Relaxed structures: amorphous Zr17Te83 oxide

A learned potential made each cell by melting and quenching, and DFT then relaxed it at 0 K.

A cell of the glass, with its volume free (O68Te28Zr6), relaxed in r2SCAN+rVV10:
102
Lattice="11.5892 0 0 0 11.5892 0 0 0 11.5892" pbc="T T T"
Te 11.096 11.438 0.124
O 7.945 10.455 0.455
O 3.581 0.948 0.618
O 2.205 6.211 0.563
O 5.371 6.05 0.827
Te 5.336 2.094 0.863
O 7.007 3.101 0.978
O 9.466 4.522 1.038
O 3.352 9.784 1.194
O 1.047 11.398 1.205
O 11.098 2.153 1.379
Te 8.934 2.821 1.432
O 9.637 8.693 1.351
O 1.85 3.751 1.692
O 5.704 8.469 1.83
O 7.641 6.396 2.014
Te 7.717 10.073 2.334
O 5.976 10.978 2.337
Te 2.084 5.464 2.357
Te 9.406 6.415 2.708
Te 5.399 6.645 2.705
O 3.895 5.053 2.771
Te 0.554 2.16 2.94
O 3.689 7.606 2.858
Te 4.543 9.591 2.902
O 8.667 11.576 2.952
O 0.027 3.905 3.486
O 5.792 3.208 3.937
O 9.079 4.887 3.891
O 10.865 1.275 4.053
Te 4 2.821 4.069
O 8.926 7.669 4.056
O 5.874 8.766 4.246
O 11.571 9.104 4.23
Te 1.311 10.365 4.392
O 11.218 6.304 4.475
O 4.3 1.079 4.74
Zr 9.092 0.603 4.92
O 8.367 2.492 5.059
Te 10.696 4.594 5.137
O 2.616 9.245 5.103
O 7.173 11.535 5.472
Zr 10.283 7.987 5.55
O 9.512 10.047 5.622
O 3.785 3.872 5.686
Te 7.15 3.719 5.784
O 1.101 4.84 5.903
O 4.619 7.288 6.132
Te 2.297 7.364 6.114
O 0.834 11.092 6.082
O 1.706 2.165 6.159
Te 6.026 8.575 6.164
Zr 5.512 0.495 6.253
O 4.835 10.085 6.326
O 9.749 6.036 6.396
O 6.206 2.387 6.815
O 0.492 7.861 6.809
O 9.621 0.601 6.951
Te 2.327 3.947 6.999
O 6.782 6.346 7.014
O 8.949 8.122 7.221
O 3.383 0.33 7.265
O 8.294 4.108 7.326
O 2.954 5.86 7.325
Te 1.516 0.688 7.49
Te 9.139 10.405 7.478
O 2.701 8.337 7.736
Te 8.494 6.206 7.836
O 10.803 9.91 8.15
Zr 4.877 6.453 8.243
O 5.335 8.512 8.334
Zr 3.889 10.056 8.267
O 4.792 4.304 8.376
O 5.726 11.486 8.359
O 1.896 10.497 8.689
Zr 0.751 8.745 8.847
Te 5.301 2.753 9.186
O 2.631 1.954 9.307
O 8.072 0.597 9.405
Te 8.856 2.527 9.366
O 11.489 6.832 9.365
O 7.127 3.303 9.655
O 0.613 3.859 9.656
O 9.622 4.516 9.671
O 6.322 6.165 9.705
O 3.602 6.387 9.843
Te 6.605 11.053 10.012
O 4.417 10.477 10.284
O 0.248 1.088 10.372
O 2.098 8.518 10.498
Te 10.948 5.51 10.613
Te 1.522 2.586 10.678
O 11.407 9.883 10.718
O 4.757 3.27 11.033
O 9.428 6.737 11.043
O 6.123 0.987 11.091
O 9.204 2.133 11.22
Te 9.009 8.695 11.203
Te 3.429 7.477 11.315
Te 7.111 5.971 11.421
O 7.237 7.92 11.376
Te 2.808 10.974 11.453

A cell of the glass, with its volume free (O68Te28Zr6), relaxed in r2SCAN+rVV10:
102
Lattice="11.7256 0 0 0 11.7256 0 0 0 11.7256" pbc="T T T"
O 9.513 6.391 0.103
Te 10.837 7.824 0.111
O 9.782 9.331 0.067
Zr 4.653 11.714 0.275
O 6.248 10.4 0.402
O 1.203 6.305 0.589
O 6.728 7.041 0.74
O 0.192 2.903 0.818
Te 2.875 5.653 0.829
O 0.897 0.242 0.888
O 4.768 3.524 0.979
O 8.269 2.992 1.524
O 3.571 10.427 1.486
Te 7.678 0.964 1.822
O 9.391 0.149 1.895
O 4.484 7.85 1.943
O 5.032 1.081 2.061
O 10.557 7.661 2.273
O 2.454 2.011 2.44
O 2.515 4.515 2.37
O 7.912 5.512 2.444
Te 6.067 6.399 2.418
Te 4.228 2.701 2.585
O 11.184 4.958 2.649
Te 1.061 0.045 2.763
Zr 0.797 3.402 2.801
O 11.412 10.384 2.826
Te 4.287 9.437 2.927
Te 9.553 10.124 2.948
O 6.994 11.154 3.065
O 0.039 1.55 3.286
Te 8.33 3.807 3.288
O 2.46 9.249 3.499
O 7.752 1.752 3.579
O 6.662 7.687 3.604
Te 10.989 6.548 3.682
O 1.153 7.05 3.785
O 6.587 3.986 4.093
O 9.987 8.66 4.575
O 9.222 11.162 4.552
O 1.042 4.065 4.748
O 4.052 7.815 4.838
Te 7.243 11.582 4.911
O 5.079 0.303 4.982
Te 2.187 8.098 5.098
O 6.937 9.772 5.339
O 0.739 10.784 5.472
Zr 6.149 7.858 5.683
O 2.469 1.294 5.793
Te 2.397 4.461 5.946
O 5.766 5.862 5.913
O 8.38 4.489 5.968
Te 6.498 4.163 6.202
O 2.131 6.303 6.194
Te 9.354 8.925 6.331
O 8.108 7.504 6.362
Te 4.311 1.017 6.54
O 11.587 1.603 6.472
Te 9.673 1.908 6.736
Te 1.161 0.221 6.798
O 10.779 7.875 7.016
O 3.628 11.119 7.221
O 7.664 2.117 7.335
O 5.417 8.58 7.349
O 1.307 3.97 7.395
O 10.081 3.472 7.716
O 5.836 0.217 7.965
O 7.088 4.82 8.05
Te 8.969 5.114 7.952
O 9.695 0.643 8.225
O 10.994 10.124 8.536
O 3.624 4.818 8.57
Te 0.233 8.459 8.627
Zr 4.94 10.012 8.563
O 5.521 2.743 8.842
O 3.191 8.83 8.843
Te 6.877 1.447 9.019
Te 1.772 4.437 9.28
Te 4.775 6.276 9.32
O 2.49 2.658 9.451
O 6.902 10.247 9.454
O 10.763 7.499 9.702
O 9.025 4.456 9.827
O 0.414 0.452 9.883
O 7.492 6.825 9.881
Te 10.388 11.568 9.851
O 0.083 3.252 10.063
O 5.289 8.435 10.331
O 3.22 6.722 10.361
O 1.041 9.16 10.383
O 3.833 10.723 10.375
Zr 4.422 3.014 10.623
O 5.332 5.025 10.621
Te 2.95 8.894 10.713
O 5.737 1.39 10.915
O 9.812 1.681 10.939
Te 7.008 9.094 10.956
Zr 1.324 1.711 11.235
Te 10.373 3.432 11.32
O 2.615 4.166 11.294
Te 7.803 5.684 11.297
O 3.265 1.477 11.553

A cell of the glass, with its volume free (O66Te28Zr5), relaxed in r2SCAN+rVV10:
99
Lattice="11.6017 0 0 0 11.6017 0 0 0 11.6017" pbc="T T T"
O 6.782 6.381 0.06
O 11.224 10.306 0.06
O 11.23 1.447 0.21
O 7.241 11.37 0.295
Te 10.001 0.018 0.441
O 2.056 5.21 0.448
O 2.431 11.416 0.655
Te 0.012 3.228 0.921
Te 3.65 4.292 0.871
Zr 1.69 9.469 0.935
O 3.313 8.392 0.989
Te 7.272 2.169 1.093
Zr 5.147 7.524 1.078
O 5.468 1.675 1.169
O 0.529 7.716 1.204
O 6.767 4.044 1.394
Te 5.764 10.892 1.363
Te 8.046 5.516 1.632
O 6.328 9.113 1.601
O 9.797 3.223 1.77
O 4.336 5.7 2.014
O 2.938 3.457 2.438
O 6.944 6.731 2.501
O -0.001 5.17 2.62
Te 8.702 8.833 2.612
O 9.837 7.222 2.652
Te 0.169 6.998 2.897
O 1.44 9.908 2.915
O 6.823 11.305 2.933
O 0.332 2.309 2.988
O 4.712 7.878 3.262
O 9.991 10.04 3.292
O 8.403 4.786 3.502
Te 9.777 3.455 3.765
O 8.517 2.081 3.942
O 2.566 1.482 4.027
Te 1.672 3.181 3.972
O 4.385 11.381 3.981
Te 4.555 1.672 4.118
Te 4.774 6.233 4.059
O 2.846 6.028 4.429
O 8.094 8.697 4.363
Te 1.832 10.189 4.721
Te 6.214 10.594 4.81
O 2.014 8.361 5.061
O 6.113 0.935 5.252
O 0.086 10.617 5.285
O 10.743 7.978 5.385
Zr 9.745 9.799 5.427
O 8.024 11.129 5.538
O 3.884 2.478 5.794
O 6.531 3.324 5.947
O 4.636 7.008 5.937
O 10.087 1.276 5.975
Zr 8.031 1.637 5.958
O 0.786 2.742 5.963
O 9.073 3.758 6.025
Te 7.563 4.87 6.221
Te 2.723 6.796 6.258
O 0.538 5.788 6.431
O 5.141 10.475 6.635
O 2.898 4.773 6.747
Te 10.479 6.75 6.806
Te 0.062 1.242 6.928
O 8.654 8.483 7.002
Te 4.271 3.263 7.498
O 10.116 10.557 7.476
Te 3.895 11.515 7.588
O 2.156 9.905 7.663
Zr 1.106 4.194 7.806
O 8.088 1.442 8.019
O 5.03 1.493 8.071
O 7.633 4.676 8.084
O 2.628 2.703 8.222
O 11.081 7.879 8.168
O 11.393 2.518 8.309
O 10.792 5.016 8.496
Te 9.231 9.314 8.58
O 7.561 10.354 8.743
O 3.623 7.436 8.938
O 6.601 7.038 8.98
Te 5.168 8.568 9.022
Te 0.973 10.12 9.078
O 4.339 10.708 9.22
O 2.011 5.212 9.288
Te 9.644 3.863 9.431
Te 7.421 0.547 9.544
O 1.593 0.334 9.57
Te 6.713 5.447 9.961
O 9.305 0.224 10.224
O 8.627 5.321 10.291
O 1.883 9.253 10.429
Te 2.468 6.573 10.495
O 7.567 2.467 10.843
O 5.327 8.724 10.843
Te 2.909 0.96 10.876
O 10.815 4.019 10.934
O 4.234 6.044 11.056
O 2.082 2.519 11.44

A cell of the glass, with its volume free (O68Te28Zr6), relaxed in r2SCAN+rVV10:
102
Lattice="11.7425 0 0 0 11.7425 0 0 0 11.7425" pbc="T T T"
O 9.533 5.062 0.005
O 10.261 2.473 0.086
Zr 11.176 8.434 0.133
O 7.358 2.239 0.313
O 2.474 3.392 0.289
O 2.841 10.128 0.453
O 5.426 11.266 0.769
Zr 0.656 2.391 0.911
Te 8.943 1.423 0.959
Te 6.415 6.551 0.955
O 6.989 8.578 0.996
O 5.037 4.928 1.301
O 11.361 6.585 1.282
Te 3.893 2.383 1.519
O 9.686 8.999 1.623
O 2.33 1.349 1.723
O 0.709 9.06 1.691
Te 10.201 5.16 1.774
O 11.706 4.026 1.932
O 11.223 0.963 1.979
O 5.084 7.281 2.116
Te 1.945 10.319 2.287
O 9.023 2.646 2.399
O 7.341 5.82 2.635
O 2.594 6.273 2.674
O 7.167 11.731 2.848
O 3.481 3.622 2.921
Te 5.384 11.212 2.933
O 4.726 1.25 3.049
Te 4.329 5.551 2.974
Te 9.795 9.085 3.53
O 2.589 8.938 3.59
O 9.601 11.157 3.577
O 0.499 10.899 3.73
Te 11.128 0.677 3.831
Te 7.509 2.89 3.79
O 9.57 6.962 3.77
O 0.973 2.122 3.888
O 7.991 9.215 3.989
Te 1.575 7.378 4.107
O 8.69 4.34 4.291
Te 8.016 6.182 4.456
O 8.372 1.559 4.721
O 5.782 11.151 4.917
Zr 7.851 11.247 5.002
O 2.846 0.159 5.079
Te 2.334 2.361 5.129
O 2.92 6.847 5.329
O 6.595 3.593 5.527
O 1.821 4.247 5.501
O 0.717 8.458 5.687
O 4.442 4.81 6.123
O 9.473 10.064 6.074
O 9.162 5.972 6.244
Te 3.72 10.689 6.183
Te 0.4 10.17 6.458
O 1.277 1.801 6.646
Te 5.139 3.05 6.647
O 7.596 0.328 6.843
Te 11.224 2.748 6.838
Te 2.725 5.456 6.875
O 7.229 8.953 6.967
O 10.531 1.019 7.147
O 9.117 3.148 7.113
Te 5.558 7.803 7.081
O 2.118 10.357 7.32
O 4.487 0.145 7.458
Te 8.376 4.857 7.563
Te 9.098 9.112 7.676
O 3.975 6.744 7.832
O 3.32 3.683 8.006
O 4.732 9.176 8.04
O 11.303 9.59 8.023
O 6.13 3.382 8.17
Zr 8.761 1 8.3
O 6.467 6.889 8.543
O 11.522 3.147 8.649
O 8.744 10.605 8.728
Te 5.934 10.947 8.671
O 9.646 5.323 8.862
O 6.777 0.864 9.407
O 8.551 2.76 9.585
Te 5.248 5.747 9.617
Te 2.716 3.186 9.836
Te 0.111 11.637 9.849
O 10.142 0.611 9.907
O 2.537 5.131 10.014
O 4.459 11.068 9.988
Zr 6.576 2.748 10.247
Zr 10.18 3.882 10.192
O 4.501 2.897 10.371
O 6.738 4.812 10.386
O 6.685 9.685 10.361
O 0.648 7.166 10.714
O 9.308 8.429 10.901
O 5.054 6.963 11.025
O 0.843 1.145 11.057
O 0.327 4.258 11.063
O 11.551 10.26 11.082
Te 4.627 9.874 11.501
Te 1.457 5.706 11.603
Te 8.1 9.668 11.676

A cell of the glass, with its volume free (O68Te28Zr6), relaxed in r2SCAN+rVV10:
102
Lattice="11.7002 0 0 0 11.7002 0 0 0 11.7002" pbc="T T T"
O 7.23 4.436 0.036
Te 2.04 2.783 0.37
Te 5.761 2.92 0.388
Te 10.089 3.876 0.504
O 6.476 7.12 0.565
O 1.89 0.943 0.795
O 0.037 2.919 0.886
Te 1.682 7.545 0.888
O 0.707 9.93 0.871
O 8.775 6.598 1.238
O 4.841 4.262 1.334
O 2.413 5.917 1.401
O 7.048 9.693 1.386
O 9.66 9.529 1.6
Te 8.397 11.016 1.594
O 10.755 0.249 1.812
O 9.272 2.634 1.76
O 3.94 10.956 1.772
O 0.124 7.651 2.095
Te 7.004 6.145 2.177
O 5.165 6.646 2.693
Te 11.172 9.329 2.78
Te 2.378 10.815 2.819
Te 10.745 1.758 2.922
O 2.533 3.507 2.903
Zr 3.707 5.245 2.867
O 2.595 8.865 3.041
O 7.477 7.675 3.264
Te 6.295 9.172 3.286
O 4.214 1.671 3.733
O 7.708 10.367 3.81
O 1.34 1.168 3.85
O 10.032 8.345 3.948
O 2.371 6.35 4.046
O 9.67 0.726 4.102
Te 2.343 2.599 4.536
O 6.844 1.258 4.576
O 3.132 10.949 4.564
Te 5.167 0.379 4.651
O 9.723 3.605 4.749
O 0.633 3.646 4.778
O 4.573 4.681 4.753
Te 2.589 7.94 4.956
O 0.844 8.644 5.108
O 5.782 8.799 5.193
Zr 8.359 0.147 5.503
Te 7.836 3.78 5.684
Te 10.361 8.157 5.883
Te 11.012 4.338 5.965
O 8.419 8.013 6.137
O 10.259 10.042 6.098
Te 1.548 11.009 6.184
O 6.265 6.423 6.264
O 4.589 0.957 6.396
O 8.125 2.096 6.496
Te 4.907 5.21 6.537
O 7.165 10.578 6.575
O 1.958 6.806 6.725
O 1.809 1.075 6.811
Te 6.777 8.676 6.791
O 8.919 4.659 6.93
O 3.069 10.114 6.908
O 6.1 3.788 6.98
O 11.162 2.829 7.15
O 9.572 0.431 7.213
O 1.515 4.267 7.628
O 10.789 8.495 8.007
O 0.917 10.589 7.992
Te 4.881 1.511 8.227
O 3.422 2.626 8.249
Zr 10.51 10.582 8.239
Zr 1.282 2.349 8.292
Te 9.5 1.988 8.414
Te 1.945 5.967 8.368
O 4.156 8.177 8.616
O 0.066 6.107 8.733
Zr 2.776 9.821 8.925
O 11.125 1.021 9.001
O 8.72 10.057 8.992
O 4.031 0.04 9.098
O 8.011 1.083 9.403
O 1.486 8.212 9.377
O 5.701 5.959 9.467
Te 7.119 4.748 9.814
Te 11.344 7.753 9.751
Te 7.317 11.055 9.886
O 5.62 3.339 10.219
O 8.385 6.306 10.188
O 6.569 8.524 10.171
O 11.212 9.986 10.182
O 1.488 2.57 10.263
Te 4.854 7.747 10.334
O 2.007 11.078 10.478
O 9.689 3.142 10.59
O 4.049 9.585 10.727
O 5.92 0.166 11.335
O 0.596 6.672 11.329
O 8.578 11.022 11.364
Te 0.311 11.332 11.356
Te 8.167 7.709 11.453
Zr 3.993 11.563 11.479
O 3.997 2 11.682

A cell of the glass, with its volume free (O66Te28Zr5), relaxed in r2SCAN+rVV10:
99
Lattice="11.5008 0 0 0 11.5008 0 0 0 11.5008" pbc="T T T"
Zr 4.467 1.3 0.067
Te 8.29 1.365 0.358
O 0.244 5.575 0.37
Te 7.469 6.9 0.37
O 2.404 0.058 0.5
O 0.761 2.811 0.46
O 9.297 6.907 0.547
Te 10.78 3.974 0.622
O 0.666 9.253 0.881
O 5.185 10.819 0.992
O 11.006 0.377 1.117
O 7.672 4.411 1.104
O 4.909 8.178 1.111
O 8.382 11.121 1.098
Te 4.215 6.413 1.233
Te 2.459 9.792 1.192
Te 10.274 10.158 1.162
O 3.4 1.806 1.83
Zr 1.253 1.323 1.905
O 8.082 1.899 2.246
O 5.606 2.844 2.355
Te 6.096 9.974 2.411
O 10.641 3.868 2.501
Te 7.328 3.606 2.729
O 3.058 6.726 2.677
O 7.522 7.332 2.789
Te 3.712 3.385 2.866
O 1.677 10.995 2.853
O 1.703 3.078 3.028
Te 0.899 6.87 3.09
O 10.277 6.828 3.392
O 10.515 10.262 3.411
O 4.535 9.707 3.506
O 5.841 5.16 3.661
O 6.349 11.384 3.702
O 0.2 1.286 3.841
Te 9.031 7.975 4.133
O 1.024 5.394 4.221
Te 6.046 6.89 4.25
Zr 0.073 3.528 4.319
O 1.267 8.194 4.337
O 3.874 2.355 4.443
Te 0.429 10.935 4.452
Te 4.818 11.095 5.025
O 7.766 6.863 5.197
O 9.568 2.347 5.282
Te 8.789 0.458 5.534
O 10.296 4.763 5.551
O 2.835 10.21 5.636
O 1.436 3.214 5.916
O 10.019 8.004 5.907
O 3.971 4.465 5.98
O 5.466 9.504 5.982
O 10.52 11.395 6.032
O 6.307 0.723 6.055
Te 8.72 3.995 6.22
O 5.359 6.632 6.172
Te 2.712 8.468 6.24
Te 3.212 2.708 6.322
O 8.142 9.951 6.394
O 0.912 8.572 7.017
Te 11.131 7.124 7.114
Te 6.869 8.896 7.226
O 8.465 0.959 7.361
O 1.697 1.001 7.502
Te 4.814 5.328 7.477
O 4.255 0.456 7.599
O 6.386 3.002 7.596
O 8.238 5.604 7.571
Te 0.036 1.921 7.764
Te 6.443 1.182 7.912
O 9.466 3.458 7.9
O 3.301 6.3 7.972
O 3.238 9.042 8.028
O 3.457 3.631 8.317
O 10.249 7.864 8.613
O 6.498 9.927 8.742
Te 2.964 11.417 8.84
O 0.717 3.113 9.022
Te 9.588 10.83 9.1
O 10.983 0.667 9.159
Te 8.436 4.796 9.259
O 1.057 6.829 9.432
Zr 2.989 7.596 9.579
O 10.239 5.382 9.686
O 5.011 7.695 9.788
O 7.64 6.435 9.949
O 8.308 0.359 9.96
O 2.867 1.605 9.985
Te 2.549 3.54 10.007
O 4.575 11.312 10.081
Te 10.969 7.027 10.482
Zr 5.453 9.392 10.611
O 10.303 10.008 10.644
O 3.077 9.254 10.837
O 4.154 3.305 11.132
O 2.992 6.42 11.333
O 6.473 1.528 11.424
O 7.247 8.763 11.386
